Relaxed structures from a DFT study of the gas-phase reaction Hf(CH3O)3Cp + HOSiH2OSiH2OH → Hf(OSiH2OSiH2OH)(CH3O)3 + CpH; second reactant: a molecular model of a pair of neighbouring silanols, surface modeled: silica

They can include metastable forms and fragments. Learned potentials proposed many of the starting structures.

A free molecule (3 C, 14 H, 1 Hf, 6 O and 2 Si atoms, singlet), relaxed in ωB97X-D3(BJ):
26
pbc="F F F"
Hf 0.174 -0.366 0.278
C -2.461 0.223 2.094
H -2.705 1.203 1.642
H -3.336 -0.44 1.97
H -2.3 0.375 3.176
O -1.331 -0.339 1.5
C 2.813 1.314 0.654
H 2.903 2.061 1.463
H 3.24 0.362 1.015
H 3.421 1.661 -0.2
O 1.467 1.163 0.27
C 1.951 -2.798 1.633
H 2.064 -3.654 0.944
H 2.957 -2.506 1.985
H 1.364 -3.133 2.507
O 1.325 -1.731 0.992
O -0.284 -1.069 -1.533
Si -0.74 -0.741 -3.043
H -1.831 -1.648 -3.478
H 0.399 -0.804 -3.989
O -1.322 0.813 -3.101
Si -1.855 1.774 -1.907
H -3.185 1.347 -1.425
H -1.836 3.178 -2.37
O -0.872 1.641 -0.565
H -0.02 2.113 -0.51
